Relaxed structures: AgTc on amorphous ZrO2

The learned potential PET-MAD made the oxide and the electrode by melting and quenching. DFT then relaxed the atoms toward forces of 0.1 eV/Å.

A periodic stack of oxide and electrode (Ag39O84Tc38Zr42), relaxed in r2SCAN:
203
Lattice="10.5 0 0 0 10.5 0 0 0 26.8189" pbc="T T T"
Zr 2.74 2.896 0.056
Zr 0.449 6.296 0.228
Zr 8.744 9.689 0.56
O 7.392 7.974 0.659
Zr 9.373 2.705 0.771
Zr 6.109 1.395 0.901
O 10.332 4.561 1.038
O 10.08 8.084 1.076
O 10.089 0.737 1.156
O 2.886 0.849 1.183
O 4.585 3.084 1.157
O 4.397 8.473 1.15
O 7.326 3.15 1.333
Zr 6.061 4.761 1.726
O 7.03 10.208 1.672
O 4.209 5.978 1.762
O 1.906 2.994 1.986
O 1.943 9.142 2.035
O 1.452 6.402 2.108
Zr 6.41 8.321 2.329
Zr 1.242 0.568 2.383
Zr 3.195 7.571 2.652
O 6.931 6.283 2.761
O 5.274 1.254 2.903
O 9.744 2.85 2.868
Zr 0.675 4.433 3.065
Zr 0.118 7.928 3.066
Zr 3.723 2.749 3.174
O 8.193 8.429 3.385
O 9.823 6.038 3.458
O 10.426 9.952 3.53
O 5.318 4.13 3.569
O 4.832 8.154 3.813
O 7.929 1.032 3.976
O 2.29 1.284 3.979
O 2.571 4.383 4.016
O 1.862 7.713 4.265
Zr 8.163 6.547 4.518
Zr 5.995 0.983 4.814
Zr 8.935 2.735 4.809
O 7.929 4.591 4.912
O 0.234 3.808 5.005
Zr 8.931 10.005 4.965
O 4.354 2.353 5.154
O 9.806 7.977 5.277
Zr 5.775 4.342 5.519
O 6.942 9.617 5.521
O 6.292 6.53 5.556
O 6.87 2.534 5.821
O 4.51 10.299 5.751
Zr 2.776 0.885 5.906
O 9.607 1.161 5.89
Zr 5.175 8.281 5.895
Zr 2.158 4.271 6.021
Zr 1.354 7.893 6.181
O 1.464 9.938 6.229
O 4.088 4.795 6.439
O 3.398 7.871 6.587
O 1.294 5.936 6.674
O 2.099 2.471 6.902
Ag 10.483 0.417 7.891
Ag 7.903 6.572 7.976
Ag 7.487 9.415 7.962
Ag 6.495 2.582 8.226
Ag 0.154 5.493 8.649
Ag 2.913 8.563 8.844
Ag 3.291 5.778 8.92
Ag 9.893 8.438 8.858
Ag 5.346 0.236 9.155
Ag 2.539 0.741 9.165
Ag 5.58 7.881 9.209
Ag 0.623 2.799 9.344
Ag 5.989 5.077 9.287
Ag 3.971 3.046 9.388
Ag 8.407 1.064 9.488
Ag 8.544 3.913 9.536
Ag 8.847 6.44 10.565
Ag 1.012 7.248 10.632
Tc 0.189 0.102 10.7
Tc 7.713 9.168 10.945
Ag 2.038 4.529 11.096
Ag 6.726 2.142 11.345
Tc 4.102 1.143 11.496
Tc 3.594 7.096 11.454
Tc 2.527 9.431 11.459
Ag 6.371 6.723 11.593
Tc 1.651 1.573 11.834
Tc 9.772 2.587 11.835
Ag 4.874 4.321 11.765
Tc 5.144 9.406 11.763
Tc 8.747 0.32 12.352
Ag 7.829 4.482 12.445
Tc 9.634 8.338 12.497
Ag 10.402 5.538 12.735
Tc 0.779 10.124 13.247
Tc 1.93 7.76 13.311
Tc 7.161 8.726 13.409
Tc 3.808 2.333 13.504
Tc 6.054 0.454 13.632
Tc 4.66 7.619 13.581
Tc 1.61 3.535 13.693
Tc 3.141 5.486 13.728
Tc 3.385 9.973 13.933
Tc 10.393 1.83 14.007
Tc 7.804 2.135 14.085
Tc 6.653 6.234 14.348
Tc 5.896 3.775 14.422
Tc 9.769 7.459 14.708
Tc 8.978 10.043 14.852
Ag 8.906 4.661 15.228
Tc 1.226 5.925 15.248
Tc 2.016 1.182 15.339
Tc 4.716 1.359 15.583
Tc 3.032 7.753 15.636
Tc 5.479 9.043 15.601
Tc 1.022 9.238 15.604
Tc 3.499 3.778 15.7
Tc 4.85 5.883 15.825
Tc 7.595 7.862 15.914
Tc 0.921 3.491 16.123
Tc 7.12 0.298 16.22
Tc 9.345 2.026 16.264
Tc 6.885 2.764 16.433
Ag 3.346 10.047 17.27
Ag 9.927 6.209 17.445
Ag 7.207 5.669 17.529
Ag 2.329 5.457 17.735
Ag 9.387 9.059 17.665
Ag 0.666 0.576 17.878
Ag 2.765 2.368 17.984
Ag 4.991 4.125 17.964
Ag 4.441 7.48 18.057
Ag 1.518 8.14 18.186
Ag 5.432 1.237 18.331
Ag 6.662 9.077 18.373
Ag 9.938 3.519 18.488
Ag 8.343 1.09 18.683
O 5.969 3.63 19.943
O 4.016 5.733 20.239
O 4.856 0.707 20.426
O 7.772 5.751 20.43
O 2.801 2.536 20.539
O 0.46 7.671 20.573
O 6.44 8.633 20.64
O 1.261 5.239 20.718
Zr 9.814 5.996 20.747
Zr 5.929 6.696 20.656
O 7.594 1.687 20.842
O 9.664 3.814 20.884
Zr 0.173 9.705 20.97
Zr 4.332 3.811 21.05
Zr 2.51 6.976 21.104
Zr 7.569 3.658 21.196
O 2.327 9.245 21.167
O 0.844 1.077 21.291
Zr 6.527 0.083 21.381
Zr 3.097 0.57 21.405
O 8.725 9.745 21.511
Zr 1.113 3.292 21.599
O 4.443 7.489 21.931
O 5.865 5.062 22.111
O 2.845 4.335 22.415
O 5.114 2.73 22.724
O 9.501 6.138 22.657
O 4.781 10.344 22.826
O 2.133 6.909 23.066
O 0.198 9.147 23.137
O 2.577 1.408 23.201
O 7.984 3.501 23.221
O 7.168 0.516 23.415
Zr 8.671 9.585 23.542
O 0.611 3.691 23.589
O 6.98 8.29 23.644
Zr 4.896 8.39 23.628
Zr 5.607 4.422 24.073
O 9.61 0.866 24.223
Zr 2.301 4.981 24.224
Zr 4.508 1.45 24.333
Zr 9.274 5.031 24.333
O 7.232 5.604 24.39
O 4.206 5.927 24.461
Zr 1.408 8.217 24.49
O 3.223 9.145 24.532
Zr 7.947 2.02 24.639
Zr 1.059 1.209 24.683
O 3.657 3.42 24.901
O 0.686 6.177 24.939
O 6.061 2.637 25.19
O 8.714 8.937 25.51
O 2.946 1.184 25.63
Zr 7.294 7.26 25.595
O 5.296 7.907 25.596
O 8.973 3.449 25.671
O 1.116 9.947 25.706
O 9.057 6.226 26.024
O 0.824 2.446 26.243
O 5.102 0.355 26.268
O 2.28 7.666 26.434
O 2.444 5.005 26.472
O 7.974 1.12 26.591
Zr 4.109 6.517 26.589
O 5.95 5.555 26.668
Zr 3.172 9.785 26.72

A periodic stack of oxide and electrode (Ag39O84Tc38Zr42), relaxed in r2SCAN:
203
Lattice="10.5 0 0 0 10.5 0 0 0 27.3509" pbc="T T T"
Zr 7.4 5.207 0.103
Zr 2.475 2.8 0.334
O 6.322 9.395 0.314
Zr 7.599 0.68 0.382
O 3.425 0.957 0.517
Zr 9.83 3.039 0.619
O 1.026 4.415 0.895
O 3.399 6.181 1.199
O 0.764 1.848 1.442
O 0.607 6.997 1.368
Zr 9.546 8.529 1.397
O 8.177 2.478 1.594
O 9.079 4.85 1.601
Zr 2.474 8.187 1.673
O 6.158 0.922 1.946
O 3.792 3.142 1.888
O 6.337 4.777 1.893
O 0.848 9.434 2.051
O 8.862 10.414 2.206
O 3.9 9.554 2.37
Zr 4.26 1.143 2.514
Zr 4.329 5.055 2.631
O 8.465 7.514 2.642
Zr 0.459 5.438 2.787
Zr 0.358 0.632 3.092
Zr 7.843 4.049 3.136
O 2.325 1.147 3.516
O 2.759 7.545 3.529
O 2.198 4.751 3.595
O 5.168 6.62 3.646
Zr 7.497 0.603 3.745
O 6.458 9.303 3.651
O 6.654 2.639 3.883
O 9.341 1.717 4.003
O 9.746 4.382 4.029
Zr 4.597 8.627 4.144
O 0.242 6.821 4.293
O 4.684 0.715 4.508
O 4.57 4.13 4.535
Zr 7.666 7.823 4.452
O 7.507 5.581 4.666
O 8.68 9.572 4.816
O 0.659 10.416 5.118
Zr 1.923 7.24 5.445
Zr 2.621 0.692 5.476
Zr 2.515 4.04 5.517
O 3.177 9.141 5.503
Zr 5.67 2.434 5.704
O 1.148 2.482 5.684
Zr 5.5 5.726 5.662
O 5.913 7.761 5.697
O 7.38 1.263 5.791
Zr 9.543 5.5 5.812
Zr 9.646 2.024 6.026
O 3.485 6 5.991
O 3.61 2.388 6.2
O 1.039 5.34 6.214
O 8.806 7.388 6.206
Zr 9.851 9.277 6.459
O 9.056 3.78 6.669
O 6.051 4.094 6.707
O 0.958 8.207 6.85
O 9.627 0.556 7.353
Ag 6.286 0.328 7.831
Ag 5.53 8.059 7.972
Ag 3.581 10.073 8.107
Ag 2.853 2.871 8.538
Ag 1.087 5.068 8.792
Ag 3.869 5.757 8.964
Ag 5.949 3.746 9.094
Ag 9.248 7.125 9.257
Ag 1.827 7.854 9.252
Ag 8.317 1.516 9.422
Ag 8.712 4.399 9.615
Ag 4.858 1.309 9.937
Ag 6.458 6.442 9.941
Ag 7.362 9.173 9.871
Ag 10.062 9.697 9.91
Ag 1.961 0.56 9.997
Ag 0.39 2.838 10.376
Ag 4.373 8.692 10.421
Ag 3.186 3.236 11.174
Ag 0.284 5.981 11.231
Tc 7.16 2.821 11.592
Ag 3.083 6.198 11.562
Ag 1.355 8.845 11.829
Tc 6.117 0.034 11.988
Tc 5.552 4.658 11.961
Tc 8.691 0.456 12.08
Tc 7.993 5.627 12.131
Tc 8.978 8.014 12.248
Tc 3.368 0.463 12.407
Tc 6.475 8.132 12.423
Tc 1.04 1.287 12.687
Tc 9.266 3.223 12.744
Tc 5.005 2.237 13.045
Ag 1.402 4.152 12.982
Tc 3.862 8.491 13.16
Tc 5.094 6.317 13.68
Tc 7.359 1.639 13.939
Tc 9.86 5.874 13.884
Tc 6.911 4.231 14.085
Tc 1.959 6.877 14.076
Tc 7.799 9.556 14.104
Tc 9.994 0.556 14.206
Tc 10.421 8.523 14.275
Tc 5.274 10.312 14.343
Tc 3.854 4.23 14.405
Tc 2.241 9.748 14.444
Tc 2.684 2.036 14.475
Tc 7.47 6.905 14.526
Tc 9.263 3.124 15.124
Tc 5.051 2.094 15.517
Ag 1.177 4.278 15.704
Tc 4.728 8.058 15.783
Tc 3.157 6.247 15.964
Tc 5.818 5.282 16.081
Tc 8.795 5.415 16.11
Tc 0.284 6.913 16.143
Tc 8.772 8.617 16.175
Tc 3.669 0.015 16.358
Tc 7.207 2.975 16.407
Tc 6.528 10.443 16.462
Ag 9.143 0.942 16.841
Ag 0.754 9.647 16.941
Ag 1.367 1.838 16.963
Tc 6.798 7.438 17.075
Ag 3.59 3.71 17.29
Ag 9.867 3.603 17.988
Ag 2.67 8.135 18.016
Tc 5.299 9.171 18.142
Ag 5.146 1.669 18.335
Ag 1.588 5.516 18.259
Ag 7.139 4.867 18.528
Ag 4.611 6.197 18.507
Ag 9.279 6.769 18.511
Ag 8.14 9.677 18.652
Ag 2.718 0.344 18.929
Ag 7.786 2.043 19.016
Ag 10.495 0.845 19.281
O 5.097 9.179 20.213
O 8.656 8.213 20.411
O 1.257 4.698 20.453
O 6.236 2.157 20.926
O 1.954 7.746 20.887
O 3.902 4.105 21.015
O 9.048 2.978 21.107
Zr 2.857 5.74 21.148
Zr 10.452 8.146 21.211
Zr 6.836 8.73 21.173
Zr 3.512 9.035 21.503
O 10.375 10.102 21.607
O 9.758 6.132 21.748
Zr 4.528 2.48 21.831
Zr 10.399 4.222 21.768
O 3.362 0.679 21.911
O 4.246 7.041 21.993
O 7.57 10.244 22.29
Zr 7.489 2.742 22.397
O 7.053 7.152 22.436
O 5.245 9.151 22.804
O 5.989 3.997 22.992
O 2.053 5.66 23.096
O 2.17 9.207 23.229
O 10.068 8.147 23.301
O 0.741 3.282 23.416
Zr 9.465 10.234 23.381
O 5.807 1.707 23.529
O 8.766 4.227 23.475
Zr 8.746 6.317 23.567
Zr 2.401 0.659 23.75
O 3.414 2.74 23.703
Zr 5.361 7.086 23.743
O 8.489 1.597 23.824
Zr 6.306 10.354 24.097
O 0.431 0.777 24.329
Zr 1.509 7.484 24.397
Zr 2.248 4.177 24.564
O 10.434 5.979 24.72
O 8.038 9.414 24.709
O 4.647 5.339 24.799
O 3.494 7.519 24.771
Zr 9.773 2.783 24.88
Zr 5.343 3.325 24.922
O 7.269 6.607 24.899
O 3.782 0.236 25.048
O 5.618 8.696 25.277
O 1.094 2.979 26.003
O 2.135 5.661 26.012
O 6.194 0.899 26.102
O 3.681 3.442 26.224
O 0.809 7.916 26.172
O 6.68 3.815 26.261
Zr 7.372 8.232 26.323
O 9.322 4.37 26.411
Zr 3.992 6.526 26.539
O 9.076 1.74 26.578
Zr 0.201 6.001 26.808
Zr 4.588 10.111 26.808
O 5.972 6.589 27.146
O 8.772 9.536 27.19
O 8.762 6.916 27.25
O 3.498 8.423 27.258

A periodic stack of oxide and electrode (Ag39O84Tc38Zr42), relaxed in r2SCAN:
203
Lattice="10.5 0 0 0 10.5 0 0 0 27.2335" pbc="T T T"
Zr 4.42 0.731 0.076
O 2.812 2.263 0.098
O 5.425 5.517 0.103
Zr 7.442 9.547 0.081
O 9.395 3.29 0.218
Zr 3.723 4.228 0.249
Zr 7.482 2.239 0.259
O 5.386 2.663 0.451
O 1.431 8.264 0.481
O 0.675 0.874 0.739
O 9.405 8.849 0.841
O 8.594 0.653 0.907
O 2.682 5.834 1.049
O 7.733 6.079 1.106
O 3.026 10.293 1.085
O 6.148 0.328 1.201
O 0.006 5.89 1.599
Zr 5.758 6.826 1.6
O 1.167 3.425 1.678
O 4.392 8.245 1.865
O 7.034 8.462 1.984
Zr 2.224 1.614 2.13
O 7.481 3.11 2.13
Zr 9.583 3.843 2.247
Zr 2.383 8.651 2.24
O 3.803 3.866 2.354
Zr 8.981 7.201 2.378
Zr 9.845 10.484 2.407
O 4.24 1.289 2.513
Zr 5.605 2.725 2.918
Zr 2.076 4.994 2.912
Zr 5.385 9.904 2.963
O 1.393 10.432 3.031
O 9.967 1.985 3.135
O 10.446 8.475 3.17
O 8.612 5.289 3.308
O 5.747 6.146 3.432
O 2.251 6.974 3.526
O 6.362 0.995 3.87
O 3.6 9.562 3.881
O 0.314 4.353 4.034
O 8.783 10.195 4.097
O 2.19 2.127 4.228
O 8.444 7.396 4.515
O 6.138 9.028 4.742
O 5.403 3.356 4.81
O 2.819 4.889 4.878
Zr 2.365 0.08 5.118
Zr 6.218 7.005 5.111
Zr 0.133 2.454 5.151
Zr 9.221 5.436 5.198
Zr 10.039 8.778 5.277
Zr 7.337 0.019 5.473
O 0.345 0.464 5.56
Zr 2.41 6.82 5.575
O 8.904 3.436 5.731
O 0.207 6.704 5.742
O 1.662 8.751 5.722
Zr 3.32 3.119 5.922
O 4.381 7.085 5.931
O 7.232 5.481 6.027
O 3.569 1.096 6.301
Zr 6.629 3.47 6.459
O 1.4 3.107 6.569
O 8.578 9.315 6.552
O 7.044 1.57 6.672
O 4.784 3.581 7.28
Ag 4.626 7.934 8.071
Ag 3.557 5.261 8.155
Ag 8.989 6.47 8.287
Ag 4.142 0.169 8.437
Ag 0.074 3.853 8.46
Ag 7.406 8.975 8.582
Ag 1.276 6.578 8.735
Ag 9.121 0.891 9.241
Ag 1.47 1.214 9.498
Ag 7.919 3.815 9.485
Ag 6.55 6.373 9.498
Ag 4.017 2.78 9.631
Ag 2.36 8.892 9.824
Ag 6.382 1.175 9.93
Ag 10.02 8.716 9.932
Ag 1.92 4.383 10.507
Ag 3.835 6.41 10.499
Tc 5.239 8.812 10.556
Ag 9.848 5.672 10.689
Ag 10.005 2.801 11.075
Tc 3.714 0.429 11.233
Tc 5.884 4.33 11.282
Tc 7.55 8.711 11.346
Ag 1.614 6.905 11.947
Tc 8.638 0.359 11.995
Tc 0.941 10.11 12.049
Tc 2.012 2.156 12.125
Tc 7.455 2.662 12.266
Tc 5.811 6.785 12.296
Tc 4.563 2.575 12.399
Tc 5.963 10.458 12.449
Tc 9.591 7.825 12.668
Tc 3.925 8.549 12.713
Tc 8.036 5.702 12.766
Tc 3.612 4.823 13.004
Ag 0.592 4.585 13.15
Tc 2.965 0.287 13.705
Tc 0.089 1.697 13.658
Tc 5.994 4.446 13.831
Tc 7.343 8.026 14
Tc 1.461 8.723 13.993
Tc 9.673 9.844 14.125
Tc 8.643 3.593 14.22
Tc 7.659 0.861 14.29
Tc 2.735 2.734 14.445
Tc 4.858 6.734 14.58
Tc 5.246 1.889 14.685
Tc 9.681 6.561 14.684
Tc 5.452 9.601 14.661
Ag 2.036 6.115 15.123
Tc 7.435 5.918 15.409
Tc 1.131 0.543 15.585
Tc 4.268 4.362 15.627
Tc 3.249 8.877 15.628
Tc 6.953 3.184 15.862
Ag 0.61 3.727 15.886
Tc 3.575 0.788 16.195
Tc 9.307 1.469 16.171
Ag 0.42 8.204 16.487
Ag 8.373 9.131 16.474
Ag 6.519 0.637 16.943
Ag 6.072 7.782 16.89
Ag 8.921 4.431 17.311
Ag 3.551 6.852 17.44
Ag 5.995 5.043 17.83
Ag 1.74 1.909 17.947
Ag 2.551 4.427 17.932
Ag 4.665 2.578 17.987
Ag 4.633 9.584 18.121
Ag 0.368 6.097 18.229
Ag 1.875 9.706 18.166
Tc 9.604 0.697 18.256
Ag 8.123 6.804 18.388
Ag 7.509 2.499 18.806
Tc 9.72 8.881 19.043
Tc 7.648 9.781 19.089
Ag 10.32 3.189 19.343
O 1.69 6.385 20.189
O 2.61 9.791 20.526
O 4.773 1.466 20.587
O 4.045 4.629 20.589
O 6.922 3.822 20.761
O 6.669 9.694 20.851
O 10.281 8.46 20.957
Zr 4.585 10.022 20.997
Zr 0.862 10.297 21.198
Zr 3.37 6.369 21.275
Zr 5.049 3.205 21.459
O 9.712 4.749 21.572
Zr 0.354 6.52 21.642
O 4.67 7.872 21.562
Zr 8.234 8.686 21.729
O 7.099 6.678 21.765
O 1.421 1.637 22.025
Zr 7.767 4.817 22.195
Zr 0.332 3.223 22.522
O 1.95 7.367 22.597
O 9.182 10.32 22.598
O 1.501 4.871 22.662
O 4.161 10.45 22.944
O 9.381 7.256 22.981
O 1.51 9.884 23.1
O 3.874 2.797 23.196
O 6.212 3.918 23.154
O 4.134 5.739 23.153
Zr 5.697 7.046 23.304
O 9.1 2.781 23.388
O 6.618 1.194 23.545
O 7.02 8.773 23.605
Zr 2.585 1.08 23.799
Zr 8.595 0.931 24.156
Zr 2.318 8.345 24.332
O 4.416 8.274 24.35
O 1.478 2.821 24.421
Zr 2.719 4.648 24.357
O 7.264 6.064 24.362
Zr 5.561 10.049 24.502
Zr 5.665 2.765 24.671
Zr 8.85 7.658 24.876
O 4.352 1.188 25.22
O 2.38 6.485 25.264
O 0.421 8.072 25.366
O 10.236 1.221 25.539
O 4.272 4.057 25.496
O 8.892 9.627 25.534
O 2.134 10.194 25.466
O 7.1 0.891 25.912
O 7.167 3.588 25.869
O 9.483 6.05 26.063
O 7.297 7.69 26.334
O 1.676 4.439 26.359
Zr 7.425 5.549 26.426
O 5.382 9.571 26.444
Zr 0.294 9.856 26.506
Zr 0.72 2.617 26.697
Zr 0.962 6.42 26.918

A periodic stack of oxide and electrode (Ag39O84Tc38Zr42), relaxed in r2SCAN:
203
Lattice="10.5 0 0 0 10.5 0 0 0 27.3336" pbc="T T T"
O 5.355 3.801 0.02
O 7.348 0.009 0.145
Zr 6.958 5.289 0.135
Zr 6.492 8.675 0.099
Zr 2.898 9.586 0.133
O 7.864 3.116 0.159
Zr 5.966 1.77 0.275
Zr 3.403 5.975 0.453
O 1.413 6.061 0.622
O 9.619 1.299 0.963
O 7.55 7.24 1.148
O 10.276 3.771 1.232
O 1.833 0.224 1.333
O 3.043 7.951 1.337
O 9.743 9.063 1.339
O 4.45 1.378 1.66
O 2.652 4.093 1.684
O 9.94 6.512 1.946
O 5.339 9.062 1.929
O 7.218 4.609 2.091
O 4.66 6.064 2.116
O 6.866 1.731 2.182
Zr 8.527 2.926 2.175
Zr 0.86 5.066 2.414
Zr 0.162 0.186 2.451
Zr 3.114 2.402 2.771
Zr 8.734 7.836 2.95
Zr 5.879 0.178 3.137
Zr 4.003 7.844 3.154
O 7.702 9.63 3.297
O 9.334 1.489 3.528
Zr 5.896 5.134 3.506
O 1.414 1.508 3.569
O 2.103 6.531 3.595
O 9.526 4.099 3.651
O 4.438 3.656 3.834
O 7.242 6.712 4.029
O 10.224 9.305 4.012
O 1.682 3.952 4.222
O 4.239 1.097 4.255
O 2.672 8.958 4.353
O 5.242 9.057 4.481
O 9.794 6.805 4.624
O 4.655 6.425 4.741
Zr 0.052 2.641 4.817
O 6.785 1.085 4.932
O 6.856 3.995 4.943
Zr 1.086 7.803 5.001
Zr 8.532 0.049 5.078
Zr 3.003 5.169 5.211
Zr 8.574 5.262 5.351
Zr 5.263 2.473 5.516
Zr 6.369 7.752 5.882
Zr 3.89 9.911 5.896
O 9.848 1.206 6.04
O 7.838 9.023 6.126
O 9.88 4.049 6.191
O 1.859 6.394 6.244
O 4.002 3.889 6.38
O 7.375 6.193 6.663
O 4.529 1.064 6.801
O 4.898 8.566 6.987
Ag 1.557 9.156 7.816
Ag 8.03 2.892 8.238
Ag 0.253 3.617 8.165
Ag 3.051 3.855 8.402
Ag 6.722 5.472 8.736
Ag 1.519 6.399 8.736
Ag 8.988 0.118 8.815
Ag 3.968 0.328 8.966
Ag 5.526 2.849 9.207
Ag 5.563 8.023 9.293
Ag 1.178 0.878 9.427
Ag 9.424 5.705 9.69
Ag 6.445 0.492 10.439
Ag 2.915 8.345 10.357
Tc 0 8.448 10.4
Tc 9.52 2.72 10.54
Ag 4.126 5.642 10.471
Tc 1.296 4.028 10.587
Tc 8.048 8.506 10.652
Tc 3.27 2.529 10.803
Tc 7.412 4.009 10.978
Tc 7.012 6.366 11.437
Tc 9.613 0.281 11.464
Tc 3.383 0.296 11.633
Tc 1.219 6.326 11.587
Tc 0.98 1.987 11.987
Ag 5.267 8.501 12.002
Tc 5.306 3.006 12.069
Tc 9.39 7.071 12.232
Tc 1.258 9.727 12.236
Tc 9.786 4.448 12.359
Tc 7.845 1.869 12.548
Tc 2.991 4.287 12.66
Tc 7.665 9.764 12.727
Tc 5.442 0.802 13.218
Tc 5.201 5.635 13.167
Tc 3.009 6.956 13.173
Tc 7.517 4.18 13.644
Tc 7.208 7.044 14.026
Ag 2.59 1.313 14.054
Ag 3.882 9.351 14.14
Ag 9.943 1.057 14.178
Tc 0.767 6.657 14.179
Tc 9.256 8.576 14.23
Ag 0.852 3.514 14.401
Tc 4.834 3.123 14.56
Tc 1.104 9.285 14.617
Tc 7.039 2 14.849
Tc 9.119 5.679 14.792
Tc 3.297 5.181 15.11
Ag 6.65 9.607 15.264
Tc 5.105 7.154 15.571
Tc 6.097 4.988 15.673
Tc 2.653 7.579 15.825
Tc 4.623 0.964 15.985
Ag 9.239 3.064 16.196
Tc 2.891 2.793 16.327
Tc 1.297 5.367 16.364
Ag 9.205 10.239 16.433
Tc 1.186 1.221 16.451
Tc 2.824 9.982 16.612
Ag 7.717 7.522 16.738
Ag 10.476 7.805 16.855
Ag 6.951 0.96 17.588
Ag 5.254 3.15 17.688
Ag 9.166 5.407 17.698
Ag 5.446 9.085 17.761
Ag 3.503 5.258 18.035
Ag 0.969 3.432 18.379
Ag 6.254 5.796 18.351
Ag 9.568 1.422 18.55
Ag 3.066 8.016 18.63
Ag 0.896 9.849 18.588
Ag 3.114 1.354 18.71
Ag 7.73 3.398 18.754
Ag 8.143 9.299 18.853
Ag 0.976 6.175 18.977
O 4.639 6.901 20.499
O 10.362 9.762 20.712
O 0.141 2.751 20.856
O 7 5.67 20.903
O 10.269 6.417 21.044
O 2.427 1.022 21.079
O 6.265 1.91 21.051
Zr 6.887 0.059 21.291
O 2.307 8.036 21.292
O 5.207 9.466 21.28
O 4.239 4.123 21.422
Zr 6.302 3.839 21.515
Zr 10.138 4.531 21.692
Zr 3.303 6.173 21.712
Zr 6.302 7.281 21.671
Zr 0.181 0.989 21.783
Zr 0.258 8.214 21.816
O 7.791 8.762 21.989
Zr 3.299 9.84 22.003
Zr 2.888 2.754 22.155
O 1.759 4.625 22.162
O 8.71 0.996 22.292
O 8.261 3.953 22.513
O 4.931 6.389 23.01
O 1.384 9.768 22.971
O 3.734 1.086 23.299
O 1.115 2.074 23.269
O 6.487 0.097 23.434
O 6.021 3.244 23.485
O 2.439 6.823 23.632
O 7.475 6.848 23.621
O 10.223 5.131 23.66
O 10.013 8.328 23.728
O 3.951 8.952 23.791
Zr 7.67 1.85 23.919
O 3.115 3.543 24.069
Zr 8.008 8.89 24.131
Zr 8.265 5.166 24.392
Zr 1.6 5.129 24.488
Zr 1.558 8.496 24.749
Zr 4.814 0.115 24.858
Zr 4.637 7.168 24.947
O 8.603 0.201 24.957
O 8.758 3.14 25.001
Zr 1.988 1.819 25.111
Zr 4.891 3.617 25.241
O 6.093 8.71 25.245
O 6.462 5.043 25.404
O 6.222 1.722 25.502
O 2.553 10.329 25.494
O 0.738 6.657 25.556
O 3.625 5.346 25.736
O 1.131 3.641 25.861
O 0.251 1.239 26.05
O 3.846 1.982 26.004
O 3.127 7.87 26.11
O 8.535 8.376 26.236
O 8.844 5.547 26.473
O 0.654 8.971 26.581
Zr 9.883 2.968 26.734
Zr 9.39 10.262 26.835
O 4.805 10.164 26.914
O 5.413 6.827 26.973
Zr 10.133 7.144 27.264
